Relaxed structures from a DFT study of Hf on Al's site next to O on N's site in AlN (P63mc)

They can include metastable forms and reference structures, such as a clean host or a free molecule. Learned potentials proposed many of the starting structures, and made any amorphous part.

A periodic cell (Al149HfN149O, charge +1, net moment 1 μB), relaxed in r2SCAN:
300
Lattice="15.5355 0 0 -7.7677 13.4541 0 0 0 14.9367" pbc="T T T"
Al 6.215 1.782 -0.001
Al 9.32 1.791 0
Al -4.66 9.868 0
Al -1.556 9.868 -0.001
Al 1.552 9.869 0.011
Al 7.772 9.877 0.004
Al -3.108 12.553 0
Al 0 12.553 0.001
O 2.819 7.173 1.695
N 6.366 7.234 1.847
N -0.002 1.79 1.897
N 3.094 1.767 1.898
N 6.22 1.772 1.899
N 9.319 1.792 1.901
N 12.425 1.794 1.899
N 4.634 4.384 1.873
N -1.558 4.484 1.897
N 1.548 4.477 1.886
N 7.764 4.483 1.903
N 10.873 4.484 1.9
N -3.111 7.179 1.895
N -0.047 7.179 1.884
N 9.356 7.18 1.897
N 1.588 9.835 1.916
N -4.658 9.868 1.9
N -1.548 9.866 1.9
N 4.668 9.912 1.867
N 7.772 9.88 1.905
N 0.007 12.542 1.901
N -6.214 12.553 1.898
N -3.105 12.551 1.9
N 3.103 12.563 1.9
N 6.218 12.567 1.899
Al 1.544 0.882 2.491
Al 4.659 0.885 2.49
Al 7.775 0.881 2.491
Al 10.872 0.899 2.491
Al 13.978 0.901 2.49
Al 3.081 3.539 2.493
Al 6.226 3.55 2.492
Al -0.016 3.573 2.486
Al 9.325 3.58 2.491
Al 12.423 3.583 2.489
Al 1.419 6.235 2.473
Al -1.583 6.275 2.489
Al 7.848 6.268 2.5
Al 10.89 6.276 2.493
Hf 4.66 6.404 2.459
Al -3.106 8.972 2.488
Al 0.003 8.974 2.491
Al 3.174 8.975 2.537
Al 6.207 9.02 2.506
Al 9.326 8.976 2.491
Al 1.562 11.648 2.493
Al -4.66 11.659 2.49
Al -1.552 11.658 2.491
Al 4.661 11.689 2.487
Al 7.77 11.67 2.492
N 1.584 6.293 4.349
N 1.552 0.897 4.39
N 4.66 0.897 4.39
N 7.77 0.895 4.39
N 10.875 0.898 4.39
N 13.983 0.902 4.389
N 0.007 3.595 4.385
N 3.11 3.585 4.391
N 6.218 3.581 4.391
N 9.321 3.588 4.391
N 12.43 3.589 4.388
N -1.545 6.279 4.387
N 7.777 6.281 4.394
N 10.882 6.278 4.392
N -3.106 8.969 4.388
N 0 8.971 4.391
N 3.093 8.993 4.433
N 6.218 8.975 4.407
N 9.323 8.97 4.392
N -4.661 11.661 4.39
N -1.553 11.66 4.39
N 1.552 11.664 4.392
N 4.662 11.663 4.389
N 7.768 11.665 4.392
N 4.693 6.263 4.49
Al 0.001 1.795 4.98
Al 3.105 1.784 4.985
Al 6.218 1.783 4.984
Al 9.322 1.792 4.981
Al 12.428 1.795 4.98
Al 4.67 4.441 5.021
Al -1.553 4.484 4.979
Al 1.561 4.486 4.98
Al 7.772 4.481 4.989
Al 10.878 4.484 4.981
Al -3.102 7.178 4.982
Al 0.002 7.184 4.98
Al 3.108 7.207 5.019
Al 6.261 7.199 5.037
Al 9.337 7.18 4.989
Al -4.658 9.868 4.98
Al -1.557 9.868 4.98
Al 1.537 9.884 4.999
Al 4.665 9.88 5.004
Al 7.778 9.877 4.988
Al -6.213 12.558 4.982
Al -3.107 12.555 4.981
Al -0.001 12.558 4.982
Al 3.106 12.56 4.982
Al 6.216 12.563 4.982
N 0.001 1.797 6.877
N 3.107 1.795 6.882
N 6.215 1.794 6.883
N 9.32 1.794 6.88
N 12.428 1.795 6.878
N -1.552 4.485 6.876
N 1.558 4.493 6.878
N 4.663 4.477 6.904
N 7.766 4.486 6.887
N 10.875 4.485 6.879
N -3.104 7.176 6.879
N 0.009 7.173 6.876
N 3.107 7.178 6.901
N 6.225 7.18 6.914
N 9.324 7.176 6.886
N -4.659 9.867 6.879
N -1.554 9.866 6.878
N 1.549 9.87 6.895
N 4.663 9.868 6.898
N 7.77 9.869 6.887
N -6.213 12.558 6.88
N -3.107 12.557 6.88
N -0.001 12.558 6.88
N 3.107 12.558 6.881
N 6.215 12.559 6.88
Al 1.552 0.896 7.47
Al 4.661 0.895 7.472
Al 7.769 0.896 7.472
Al 10.875 0.899 7.469
Al 13.982 0.9 7.468
Al -0.001 3.588 7.465
Al 3.105 3.583 7.482
Al 6.22 3.581 7.486
Al 9.324 3.586 7.471
Al 12.428 3.587 7.468
Al -1.553 6.277 7.466
Al 1.553 6.279 7.487
Al 4.665 6.276 7.485
Al 7.779 6.276 7.49
Al 10.879 6.277 7.471
Al -3.107 8.971 7.47
Al -0.004 8.971 7.472
Al 3.104 8.978 7.485
Al 6.22 8.979 7.491
Al 9.325 8.972 7.473
Al -4.66 11.661 7.47
Al -1.554 11.66 7.47
Al 1.551 11.666 7.475
Al 4.661 11.668 7.475
Al 7.769 11.665 7.471
N 1.552 0.897 9.368
N 4.66 0.896 9.37
N 7.767 0.897 9.371
N 10.873 0.898 9.368
N 13.981 0.898 9.366
N -0.002 3.587 9.363
N 3.107 3.587 9.379
N 6.213 3.587 9.383
N 9.321 3.587 9.369
N 12.427 3.588 9.366
N -1.555 6.278 9.364
N 1.553 6.279 9.385
N 4.66 6.279 9.387
N 7.769 6.278 9.386
N 10.875 6.278 9.368
N -3.108 8.97 9.368
N -0.004 8.969 9.369
N 3.106 8.968 9.385
N 6.216 8.97 9.387
N 9.323 8.97 9.371
N -4.661 11.66 9.369
N -1.554 11.66 9.369
N 1.552 11.663 9.372
N 4.659 11.664 9.372
N 7.767 11.662 9.369
Al -0.002 1.792 9.954
Al 3.106 1.788 9.958
Al 6.214 1.789 9.962
Al 9.321 1.793 9.959
Al 12.427 1.794 9.956
Al -1.557 4.483 9.953
Al 1.548 4.477 9.955
Al 4.66 4.483 9.969
Al 7.771 4.48 9.964
Al 10.875 4.484 9.957
Al -3.109 7.177 9.954
Al -0.01 7.179 9.955
Al 3.107 7.175 9.972
Al 6.215 7.176 9.971
Al 9.327 7.179 9.96
Al -4.66 9.868 9.959
Al -1.557 9.868 9.959
Al 1.546 9.871 9.956
Al 4.661 9.874 9.959
Al 7.774 9.871 9.96
Al -6.214 12.557 9.957
Al -3.108 12.556 9.959
Al -0.002 12.558 9.96
Al 3.104 12.561 9.959
Al 6.215 12.561 9.956
N 1.545 4.473 11.85
N -0.003 1.79 11.854
N 3.106 1.789 11.857
N 6.212 1.79 11.861
N 9.319 1.793 11.859
N 12.425 1.793 11.856
N -1.559 4.483 11.853
N 4.658 4.488 11.88
N 7.768 4.48 11.861
N 10.872 4.484 11.857
N -3.112 7.177 11.853
N -0.015 7.179 11.851
N 3.103 7.171 11.891
N 6.21 7.173 11.882
N 9.324 7.179 11.858
N -4.661 9.867 11.859
N -1.556 9.867 11.859
N 1.547 9.869 11.855
N 4.66 9.873 11.857
N 7.772 9.87 11.857
N -6.214 12.556 11.856
N -3.108 12.556 11.858
N -0.002 12.556 11.86
N 3.102 12.559 11.857
N 6.215 12.559 11.855
Al 1.549 0.893 12.443
Al 4.659 0.893 12.447
Al 7.768 0.894 12.448
Al 10.872 0.898 12.446
Al 13.978 0.897 12.444
Al -0.012 3.579 12.44
Al 3.096 3.577 12.437
Al 6.219 3.58 12.445
Al 9.323 3.584 12.448
Al 12.424 3.585 12.444
Al -1.566 6.276 12.438
Al 1.522 6.263 12.411
Al 7.781 6.273 12.436
Al 10.875 6.277 12.443
Al -3.109 8.97 12.446
Al -0.005 8.973 12.444
Al 3.103 8.989 12.427
Al 6.217 8.984 12.435
Al 9.323 8.972 12.448
Al -4.661 11.66 12.447
Al -1.556 11.66 12.448
Al 1.55 11.662 12.448
Al 4.659 11.672 12.44
Al 7.768 11.664 12.446
Al 4.663 6.275 12.46
N 1.547 0.894 14.343
N 4.658 0.895 14.348
N 7.768 0.892 14.348
N 10.871 0.897 14.346
N 13.977 0.897 14.344
N -0.014 3.579 14.342
N 3.091 3.578 14.336
N 6.217 3.583 14.346
N 9.319 3.585 14.349
N 12.422 3.585 14.345
N -1.571 6.272 14.338
N 1.505 6.255 14.308
N 7.783 6.271 14.334
N 10.875 6.275 14.342
N -3.108 8.969 14.347
N 0.002 8.969 14.348
N 3.105 8.979 14.333
N 6.216 8.986 14.333
N -4.662 11.66 14.347
N -1.554 11.659 14.348
N 4.658 11.672 14.335
N 7.766 11.664 14.346
N 4.647 6.289 14.429
N 9.319 8.971 14.35
N 1.554 11.655 14.352
Al 3.029 7.184 14.771
Al -0.007 1.786 14.932
Al 3.1 1.78 14.933
Al 12.424 1.792 14.934
Al 4.651 4.438 14.915
Al -1.565 4.48 14.93
Al 1.535 4.466 14.913
Al 7.771 4.48 14.934
Al 10.873 4.483 14.935
Al -3.115 7.176 14.932
Al -0.034 7.176 14.916
Al 6.265 7.203 14.877
Al 9.334 7.178 14.933
Al 4.663 9.887 14.915
Al -6.215 12.555 14.935
Al 3.105 12.561 14.935
Al 6.213 12.561 14.933

A periodic cell (Al149HfN149O), relaxed in r2SCAN:
300
Lattice="15.5355 0 0 -7.7677 13.4541 0 0 0 14.9367" pbc="T T T"
Al 0.004 1.796 -0.001
Al 12.432 1.792 0.003
Al -1.544 4.486 0.003
Al 1.574 4.51 0.006
Al 4.648 9.835 0.006
Al -4.655 9.867 -0.001
Al -1.546 9.862 0.003
Al 3.11 12.547 0.003
Al -6.213 12.556 -0.001
Al -3.105 12.552 -0.001
Al 6.214 12.552 -0.001
N 4.652 4.346 1.818
N 6.33 7.252 1.818
N 0 1.794 1.901
N 3.093 1.77 1.893
N 6.221 1.772 1.893
N 9.321 1.792 1.899
N 12.428 1.794 1.903
N -1.553 4.487 1.908
N 1.56 4.511 1.927
N 7.765 4.486 1.884
N 10.876 4.485 1.899
N -3.11 7.18 1.898
N -0.016 7.178 1.908
N 9.344 7.18 1.893
N 4.641 9.848 1.927
N -4.658 9.869 1.899
N -1.553 9.865 1.907
N 1.542 9.879 1.908
N 7.781 9.889 1.893
N -6.213 12.556 1.899
N -3.109 12.553 1.899
N -0.005 12.557 1.898
N 3.105 12.555 1.908
N 6.214 12.556 1.901
Hf 4.574 6.328 2.236
Al 1.545 0.886 2.493
Al 4.659 0.889 2.485
Al 7.771 0.89 2.49
Al 10.875 0.898 2.493
Al 13.979 0.898 2.491
Al 3.079 3.541 2.497
Al -0.009 3.58 2.502
Al 6.233 3.554 2.482
Al 9.323 3.586 2.483
Al 12.427 3.587 2.493
Al -1.575 6.281 2.498
Al 7.806 6.278 2.482
Al 10.882 6.279 2.49
Al -3.108 8.971 2.492
Al -0.005 8.972 2.51
Al 6.24 9.017 2.497
Al 9.327 8.974 2.485
Al -4.661 11.66 2.49
Al -1.556 11.66 2.492
Al 1.54 11.677 2.498
Al 4.663 11.672 2.502
Al 7.772 11.672 2.493
Al 1.415 6.253 2.644
Al 3.06 9.101 2.644
O 2.822 7.34 2.847
N 1.548 0.895 4.393
N 4.655 0.898 4.385
N 7.759 0.909 4.389
N 10.869 0.904 4.392
N 13.976 0.9 4.39
N -0.021 3.566 4.398
N 3.093 3.585 4.392
N 6.2 3.592 4.376
N 9.311 3.593 4.383
N 12.418 3.589 4.392
N -1.591 6.281 4.397
N 4.643 6.289 4.414
N 7.757 6.288 4.376
N 10.86 6.28 4.389
N -3.115 8.972 4.392
N -0.004 8.971 4.412
N 6.209 8.982 4.392
N 9.317 8.973 4.385
N -4.665 11.662 4.39
N -1.56 11.665 4.392
N 1.533 11.691 4.397
N 4.668 11.689 4.398
N 7.766 11.666 4.393
N 1.417 6.208 4.53
N 3.099 9.122 4.53
Al 3.031 7.219 4.866
Al -0.01 1.784 4.988
Al 3.103 1.789 4.983
Al 6.205 1.8 4.977
Al 9.315 1.8 4.978
Al 12.423 1.796 4.983
Al 1.521 4.444 5.035
Al -1.565 4.485 4.987
Al 4.646 4.497 4.981
Al 7.756 4.491 4.969
Al 10.866 4.487 4.978
Al -3.131 7.179 4.987
Al -0.063 7.18 5.044
Al 6.196 7.181 4.981
Al 9.311 7.18 4.977
Al -4.665 9.87 4.98
Al -1.565 9.872 4.987
Al 1.518 9.919 5.044
Al 4.679 9.914 5.035
Al 7.77 9.872 4.983
Al -6.215 12.557 4.984
Al -3.113 12.559 4.98
Al -0.015 12.575 4.987
Al 3.101 12.566 4.987
Al 6.217 12.57 4.988
N 3.082 7.189 6.842
N -0.007 1.79 6.886
N 3.103 1.789 6.88
N 6.208 1.798 6.875
N 9.317 1.798 6.878
N 12.425 1.796 6.883
N -1.561 4.486 6.886
N 1.544 4.461 6.919
N 4.651 4.483 6.878
N 7.761 4.488 6.868
N 10.869 4.486 6.878
N -3.121 7.178 6.886
N -0.036 7.19 6.926
N 6.211 7.184 6.878
N 9.314 7.178 6.875
N -4.665 9.869 6.879
N -1.568 9.874 6.886
N 1.522 9.89 6.926
N 4.676 9.886 6.919
N 7.77 9.872 6.88
N -6.216 12.558 6.882
N -3.112 12.559 6.879
N -0.01 12.567 6.886
N 3.102 12.562 6.886
N 6.214 12.564 6.886
Al 1.545 6.285 7.444
Al 4.633 6.294 7.431
Al 3.097 8.973 7.444
Al 1.548 0.897 7.473
Al 4.657 0.897 7.468
Al 7.762 0.904 7.47
Al 10.87 0.902 7.473
Al 13.977 0.899 7.479
Al -0.014 3.58 7.486
Al 3.104 3.58 7.476
Al 6.208 3.592 7.461
Al 9.316 3.591 7.464
Al 12.422 3.589 7.473
Al -1.574 6.276 7.49
Al 7.761 6.281 7.461
Al 10.865 6.279 7.47
Al -3.115 8.972 7.475
Al -0.02 8.981 7.497
Al 6.219 8.975 7.476
Al 9.32 8.972 7.468
Al -4.664 11.662 7.471
Al -1.56 11.665 7.475
Al 1.545 11.678 7.49
Al 4.66 11.675 7.486
Al 7.765 11.664 7.473
N 4.66 6.278 9.347
N 1.55 0.896 9.371
N 4.66 0.894 9.365
N 7.768 0.897 9.368
N 10.874 0.899 9.373
N 13.98 0.898 9.378
N -0.011 3.583 9.379
N 3.106 3.579 9.368
N 6.218 3.584 9.358
N 9.323 3.586 9.363
N 12.426 3.587 9.373
N -1.563 6.273 9.383
N 1.55 6.279 9.357
N 7.773 6.276 9.358
N 10.874 6.277 9.368
N -3.109 8.97 9.374
N -0.01 8.974 9.386
N 3.105 8.972 9.357
N 6.221 8.974 9.368
N 9.323 8.971 9.365
N -4.661 11.66 9.37
N -1.555 11.661 9.374
N 1.553 11.671 9.383
N 4.659 11.671 9.379
N 7.766 11.663 9.371
Al 1.55 4.485 9.941
Al 4.661 4.48 9.931
Al 7.771 4.483 9.944
Al 3.106 7.176 9.935
Al 6.218 7.177 9.931
Al 4.658 9.869 9.941
Al -0.002 1.793 9.967
Al 3.106 1.788 9.955
Al 6.214 1.79 9.95
Al 9.321 1.794 9.958
Al 12.427 1.795 9.964
Al -1.558 4.482 9.97
Al 10.874 4.484 9.958
Al -3.11 7.176 9.965
Al -0.002 7.175 9.951
Al 9.324 7.177 9.95
Al -4.661 9.867 9.96
Al -1.558 9.868 9.969
Al 1.553 9.868 9.951
Al 7.772 9.869 9.955
Al -6.215 12.557 9.959
Al -3.108 12.556 9.96
Al -0.002 12.559 9.965
Al 3.107 12.562 9.97
Al 6.213 12.559 9.967
N 6.219 1.78 11.848
N 1.554 4.481 11.839
N 4.667 4.46 11.828
N 7.778 4.478 11.842
N 0.003 7.176 11.849
N 3.125 7.165 11.84
N 6.239 7.182 11.828
N 9.336 7.177 11.848
N 1.554 9.863 11.849
N 4.664 9.868 11.839
N 0.001 1.794 11.867
N 3.108 1.782 11.852
N 9.325 1.79 11.858
N 12.43 1.793 11.864
N -1.55 4.483 11.869
N 10.88 4.483 11.858
N -3.101 7.176 11.863
N -4.656 9.866 11.859
N -1.553 9.865 11.867
N 7.778 9.871 11.852
N -6.212 12.555 11.858
N -3.105 12.553 11.859
N 0.003 12.551 11.863
N 3.11 12.555 11.869
N 6.215 12.556 11.867
Al 1.554 0.893 12.446
Al 4.663 0.892 12.443
Al 7.773 0.889 12.445
Al 3.101 3.579 12.417
Al 6.228 3.573 12.419
Al 9.329 3.583 12.442
Al -1.544 6.279 12.45
Al 1.558 6.276 12.421
Al 4.695 6.258 12.38
Al 7.787 6.273 12.419
Al 10.884 6.277 12.445
Al 0.005 8.966 12.446
Al 3.112 8.966 12.421
Al 6.219 8.979 12.417
Al 9.327 8.969 12.443
Al -4.659 11.659 12.447
Al 1.557 11.651 12.45
Al 7.771 11.661 12.446
Al 10.878 0.893 12.453
Al 13.983 0.896 12.453
Al 0.008 3.59 12.454
Al 12.433 3.586 12.453
Al -3.104 8.969 12.451
Al -1.552 11.657 12.451
Al 4.662 11.652 12.454
N 1.552 0.891 14.345
N 4.663 0.891 14.345
N 7.779 0.883 14.344
N 3.096 3.571 14.317
N 6.246 3.552 14.316
N 9.334 3.58 14.343
N 4.778 6.21 14.257
N 1.561 6.279 14.31
N 7.814 6.268 14.316
N 10.893 6.275 14.344
N 3.11 8.962 14.31
N 6.223 8.986 14.317
N 9.327 8.969 14.345
N -4.659 11.659 14.347
N 7.771 11.664 14.345
N 10.881 0.889 14.353
N 13.984 0.895 14.353
N 0.016 3.594 14.36
N 12.438 3.586 14.353
N -1.54 6.28 14.352
N -3.102 8.969 14.351
N 0.006 8.965 14.352
N 1.559 11.648 14.352
N 4.663 11.643 14.36
N -1.551 11.656 14.351
Al 4.677 4.421 14.839
Al 6.277 7.192 14.839
Al 3.104 1.784 14.926
Al 6.226 1.772 14.928
Al 9.327 1.787 14.934
Al 7.779 4.478 14.914
Al 10.884 4.483 14.934
Al 3.192 7.126 14.855
Al -3.095 7.175 14.935
Al 0.024 7.171 14.935
Al 9.346 7.175 14.928
Al 1.569 9.848 14.935
Al 7.775 9.874 14.926
Al 0.006 12.546 14.935

A periodic cell (Al149HfN149O, charge -1, net moment 1 μB), relaxed in r2SCAN:
300
Lattice="15.5355 0 0 -7.7677 13.4541 0 0 0 14.9367" pbc="T T T"
Al 6.206 1.801 0.001
Al 9.316 1.791 0.004
Al 12.423 1.789 -0.001
Al 4.621 4.535 0.021
Al 7.751 4.487 0.003
Al 10.867 4.484 -0.001
Al 9.311 7.174 -0.001
Al 1.576 9.808 0.021
Al -4.666 9.866 0.001
Al 7.759 9.862 0.002
Al 0.001 12.548 0.001
Al 3.1 12.543 0.003
Al 6.207 12.55 -0.001
Al -6.218 12.554 0.001
Al -3.109 12.557 0.001
N 1.541 4.314 1.834
N -0.155 7.251 1.834
N -0.017 1.763 1.897
N 3.117 1.761 1.896
N 6.215 1.784 1.902
N 9.319 1.794 1.905
N 12.424 1.791 1.901
N -1.561 4.481 1.891
N 4.673 4.469 1.938
N 7.767 4.483 1.908
N 10.87 4.484 1.901
N -3.143 7.177 1.897
N 6.219 7.171 1.899
N 9.315 7.177 1.899
N -4.671 9.867 1.901
N -1.578 9.893 1.896
N 1.546 9.886 1.938
N 4.658 9.874 1.899
N 7.757 9.861 1.906
N -6.219 12.549 1.901
N -3.113 12.554 1.901
N -0.009 12.564 1.902
N 3.104 12.559 1.908
N 6.212 12.552 1.899
Hf 1.706 6.368 2.176
Al 1.549 0.889 2.485
Al 4.665 0.886 2.494
Al 7.767 0.897 2.492
Al 10.873 0.898 2.494
Al 13.973 0.886 2.491
Al 3.12 3.542 2.492
Al -0.022 3.554 2.489
Al 6.227 3.568 2.508
Al 9.321 3.586 2.494
Al 12.424 3.586 2.486
Al -1.595 6.278 2.489
Al 7.775 6.278 2.495
Al 10.86 6.278 2.491
Al -3.117 8.971 2.485
Al -0.034 9.004 2.492
Al 6.201 8.963 2.502
Al 9.314 8.969 2.49
Al -4.665 11.659 2.49
Al -1.562 11.671 2.494
Al 1.542 11.682 2.508
Al 4.663 11.669 2.495
Al 7.763 11.656 2.49
Al 4.758 6.237 2.599
Al 3.119 9.076 2.6
O 3.397 7.344 2.924
N 1.553 0.894 4.387
N 4.663 0.892 4.396
N 7.771 0.9 4.393
N 10.877 0.905 4.394
N 13.985 0.905 4.391
N 0.001 3.585 4.387
N 3.117 3.577 4.393
N 6.239 3.556 4.404
N 9.329 3.587 4.394
N 12.432 3.591 4.387
N -1.556 6.282 4.387
N 1.558 6.282 4.418
N 7.803 6.278 4.395
N 10.883 6.278 4.391
N -3.111 8.972 4.387
N -0.005 8.985 4.393
N 6.21 8.968 4.406
N 9.322 8.97 4.391
N -4.662 11.66 4.391
N -1.558 11.666 4.396
N 1.538 11.699 4.404
N 4.677 11.692 4.395
N 7.768 11.662 4.391
N 4.799 6.191 4.518
N 3.1 9.135 4.519
Al 3.171 7.214 4.85
Al 0.004 1.798 4.978
Al 3.106 1.788 4.981
Al 6.221 1.78 4.99
Al 9.323 1.796 4.984
Al 12.431 1.799 4.98
Al 4.689 4.439 5.024
Al -1.547 4.489 4.973
Al 1.562 4.502 4.966
Al 7.775 4.483 4.986
Al 10.88 4.486 4.98
Al -3.102 7.178 4.978
Al 0.019 7.175 4.966
Al 6.265 7.17 5.029
Al 9.338 7.177 4.985
Al -4.662 9.868 4.979
Al -1.56 9.869 4.981
Al 1.527 9.916 5.024
Al 4.681 9.914 5.029
Al 7.769 9.868 4.982
Al -6.214 12.557 4.979
Al -3.111 12.556 4.985
Al -0.009 12.571 4.99
Al 3.109 12.565 4.986
Al 6.223 12.572 4.985
N 3.13 7.189 6.835
N 0.002 1.794 6.878
N 3.107 1.785 6.88
N 6.217 1.786 6.889
N 9.322 1.795 6.885
N 12.43 1.797 6.881
N -1.552 4.486 6.873
N 1.559 4.478 6.873
N 4.667 4.456 6.914
N 7.773 4.484 6.886
N 10.877 4.485 6.881
N -3.106 7.178 6.878
N -0.004 7.185 6.873
N 6.248 7.189 6.916
N 9.332 7.178 6.885
N -4.661 9.869 6.879
N -1.562 9.872 6.88
N 1.531 9.888 6.915
N 4.688 9.89 6.916
N 7.778 9.873 6.881
N -6.213 12.557 6.879
N -3.11 12.557 6.884
N -0.006 12.565 6.889
N 3.109 12.563 6.886
N 6.221 12.567 6.885
Al 1.576 6.292 7.415
Al 4.664 6.282 7.431
Al 3.111 8.972 7.431
Al 1.553 0.896 7.468
Al 4.661 0.896 7.474
Al 7.769 0.898 7.481
Al 10.876 0.901 7.474
Al 13.985 0.903 7.471
Al 0.005 3.593 7.458
Al 3.104 3.58 7.47
Al 6.224 3.58 7.482
Al 9.325 3.588 7.474
Al 12.432 3.591 7.467
Al -1.548 6.282 7.458
Al 7.784 6.276 7.484
Al 10.881 6.279 7.471
Al -3.109 8.971 7.468
Al -0.009 8.972 7.47
Al 6.229 8.979 7.485
Al 9.325 8.971 7.472
Al -4.662 11.66 7.471
Al -1.555 11.663 7.474
Al 1.551 11.674 7.482
Al 4.666 11.676 7.484
Al 7.77 11.664 7.472
N 1.552 6.279 9.334
N 4.664 6.279 9.346
N 3.108 8.973 9.346
N 1.552 0.894 9.366
N 4.662 0.896 9.372
N 7.768 0.898 9.38
N 10.874 0.9 9.374
N 13.98 0.899 9.369
N -0.005 3.585 9.357
N 3.105 3.579 9.364
N 6.224 3.582 9.375
N 9.323 3.587 9.374
N 12.425 3.587 9.366
N -1.559 6.277 9.357
N 7.778 6.273 9.377
N 10.875 6.277 9.369
N -3.111 8.971 9.366
N -0.01 8.973 9.364
N 6.224 8.976 9.374
N 9.322 8.97 9.372
N -4.662 11.66 9.371
N -1.554 11.663 9.372
N 1.553 11.673 9.375
N 4.66 11.673 9.377
N 7.768 11.662 9.372
Al -1.555 4.485 9.947
Al 1.553 4.486 9.932
Al 4.661 4.486 9.935
Al 0 7.175 9.932
Al 3.105 7.175 9.925
Al 6.215 7.176 9.94
Al 1.554 9.868 9.935
Al 4.661 9.868 9.94
Al -0.001 1.794 9.953
Al 3.105 1.791 9.956
Al 6.214 1.795 9.969
Al 9.321 1.795 9.966
Al 12.427 1.795 9.96
Al 7.769 4.482 9.969
Al 10.875 4.485 9.96
Al -3.108 7.176 9.953
Al 9.323 7.176 9.964
Al -4.662 9.866 9.961
Al -1.557 9.867 9.956
Al 7.77 9.868 9.965
Al -6.215 12.558 9.961
Al -3.108 12.557 9.961
Al 0 12.558 9.969
Al 3.105 12.561 9.969
Al 6.214 12.56 9.964
N -0.005 1.785 11.849
N -1.562 4.481 11.844
N 1.549 4.469 11.827
N 4.66 4.481 11.828
N -3.118 7.177 11.849
N -0.017 7.181 11.827
N 3.091 7.167 11.825
N 6.218 7.181 11.833
N 1.549 9.869 11.828
N 4.667 9.868 11.833
N 3.105 1.785 11.852
N 6.212 1.795 11.867
N 9.319 1.793 11.865
N 12.424 1.791 11.86
N 7.763 4.483 11.867
N 10.87 4.483 11.86
N 9.318 7.176 11.861
N -4.664 9.867 11.86
N -1.563 9.87 11.852
N 7.769 9.868 11.862
N -6.216 12.555 11.86
N -3.11 12.556 11.859
N 0 12.556 11.868
N 3.103 12.555 11.867
N 6.212 12.555 11.861
Al 1.551 0.896 12.446
Al 4.658 0.896 12.449
Al 13.978 0.894 12.447
Al -0.007 3.582 12.43
Al 3.112 3.586 12.422
Al 12.424 3.586 12.447
Al -1.563 6.277 12.43
Al 1.529 6.265 12.41
Al 4.658 6.28 12.409
Al 7.757 6.281 12.448
Al 10.869 6.278 12.447
Al -3.11 8.968 12.446
Al 0 8.976 12.422
Al 3.107 8.968 12.409
Al 6.209 8.967 12.438
Al -4.663 11.66 12.449
Al -1.556 11.66 12.449
Al 4.657 11.651 12.448
Al 7.765 0.896 12.455
Al 10.871 0.893 12.455
Al 6.2 3.596 12.459
Al 9.315 3.588 12.455
Al 9.318 8.969 12.451
Al 1.553 11.645 12.459
Al 7.765 11.659 12.451
N 1.55 0.892 14.346
N 4.66 0.891 14.346
N 13.972 0.887 14.345
N -0.023 3.56 14.322
N 3.122 3.57 14.316
N 12.418 3.583 14.346
N 1.447 6.218 14.282
N -1.589 6.274 14.322
N 4.678 6.286 14.276
N 7.761 6.28 14.348
N 10.861 6.276 14.345
N -3.113 8.97 14.347
N -0.009 8.992 14.316
N 3.121 8.982 14.276
N 6.213 8.97 14.343
N -4.664 11.659 14.349
N -1.56 11.664 14.346
N 4.658 11.655 14.348
N 7.763 0.895 14.353
N 10.868 0.89 14.354
N 6.192 3.598 14.362
N 9.311 3.586 14.354
N 9.317 8.97 14.351
N 1.551 11.636 14.362
N 7.765 11.657 14.351
Al -0.01 1.783 14.934
Al 3.109 1.789 14.931
Al 1.559 4.435 14.88
Al -1.556 4.484 14.922
Al 3.053 7.145 14.911
Al -3.122 7.173 14.934
Al -0.041 7.206 14.88
Al 6.191 7.171 14.924
Al 4.645 9.85 14.924
Al -1.557 9.872 14.931
